Relaxed surfaces of YRh3Ti6 (Cmcm)

Miller indices refer to the conventional cell with roughly a = 4.3 Å, b = 37.4 Å, c = 4.3 Å. A slab's termination, or an adsorbate's site, needn't be the most stable one. Unless it was free, the lattice is the bulk crystal's, which may come from another functional.

A (010) slab (6 Rh, 12 Ti and 2 Y atoms), relaxed in RPBE:
20
Lattice="4.3252 0 0 0 4.3199 0 0 0 32.2369" pbc="T T F"
Y 0 1.08 7.742
Rh 2.163 3.24 8.66
Ti 2.163 1.08 10.165
Ti 0 3.24 10.165
Ti 0 1.08 11.964
Ti 2.163 3.24 11.992
Rh 2.163 1.08 13.606
Rh 0 3.24 13.609
Ti 0 1.08 15.232
Ti 2.163 3.24 15.225
Ti 2.163 1.08 17.012
Ti 0 3.24 17.005
Rh 0 1.08 18.628
Rh 2.163 3.24 18.631
Ti 2.163 1.08 20.245
Ti 0 3.24 20.273
Ti 0 1.08 22.072
Ti 2.163 3.24 22.072
Rh 2.163 1.08 23.577
Y 0 3.24 24.495

A (010) slab with O added as an adsorbate (1 O, 12 Rh, 24 Ti and 4 Y atoms), relaxed in RPBE with the first 32 atoms held:
41
Lattice="4.3252 4.3199 0 -4.3252 4.3199 0 0 0 32.2369" pbc="T T F"
Y 0 1.08 6.492
Y 0 5.4 6.492
Rh -2.163 3.24 7.41
Rh 2.163 3.24 7.41
Ti 0 3.24 8.915
Ti -2.163 5.4 8.915
Ti 2.163 5.4 8.915
Ti 0 7.56 8.915
Ti 0 1.08 10.714
Ti -2.163 3.24 10.742
Ti 2.163 3.24 10.742
Ti 0 5.4 10.714
Rh 0 3.24 12.359
Rh -2.163 5.4 12.356
Rh 2.163 5.4 12.356
Rh 0 7.56 12.359
Ti 0 1.08 13.982
Ti -2.163 3.24 13.975
Ti 2.163 3.24 13.975
Ti 0 5.4 13.982
Ti 0 3.24 15.755
Ti -2.163 5.4 15.762
Ti 2.163 5.4 15.762
Ti 0 7.56 15.755
Rh 0 1.08 17.378
Rh -2.163 3.24 17.381
Rh 2.163 3.24 17.381
Rh 0 5.4 17.378
Ti 0 3.24 19.023
Ti -2.163 5.4 18.995
Ti 2.163 5.4 18.995
Ti 0 7.56 19.023
Ti 0 1.08 20.767
Ti -2.163 3.24 20.851
Ti 2.162 3.24 20.851
Ti 0 5.4 20.852
Rh -2.072 5.4 22.279
Rh 2.075 5.4 22.279
Y 0.002 2.857 23.534
Y 0.002 7.943 23.534
O 0.002 1.08 24.572

A (010) slab (12 Rh, 24 Ti and 4 Y atoms), relaxed in RPBE with the first 32 atoms held:
40
Lattice="4.3252 4.3199 0 -4.3252 4.3199 0 0 0 32.2369" pbc="T T F"
Y 0 1.08 6.492
Y 0 5.4 6.492
Rh -2.163 3.24 7.41
Rh 2.163 3.24 7.41
Ti 0 3.24 8.915
Ti -2.163 5.4 8.915
Ti 2.163 5.4 8.915
Ti 0 7.56 8.915
Ti 0 1.08 10.714
Ti -2.163 3.24 10.742
Ti 2.163 3.24 10.742
Ti 0 5.4 10.714
Rh 0 3.24 12.359
Rh -2.163 5.4 12.356
Rh 2.163 5.4 12.356
Rh 0 7.56 12.359
Ti 0 1.08 13.982
Ti -2.163 3.24 13.975
Ti 2.163 3.24 13.975
Ti 0 5.4 13.982
Ti 0 3.24 15.755
Ti -2.163 5.4 15.762
Ti 2.163 5.4 15.762
Ti 0 7.56 15.755
Rh 0 1.08 17.378
Rh -2.163 3.24 17.381
Rh 2.163 3.24 17.381
Rh 0 5.4 17.378
Ti 0 3.24 19.023
Ti -2.163 5.4 18.995
Ti 2.163 5.4 18.995
Ti 0 7.56 19.023
Ti 0 1.08 20.821
Ti -2.163 3.24 20.822
Ti 2.163 3.24 20.822
Ti 0 5.4 20.821
Rh -2.163 5.4 22.331
Rh 2.163 5.4 22.331
Y 0 3.239 23.247
Y 0 7.561 23.247
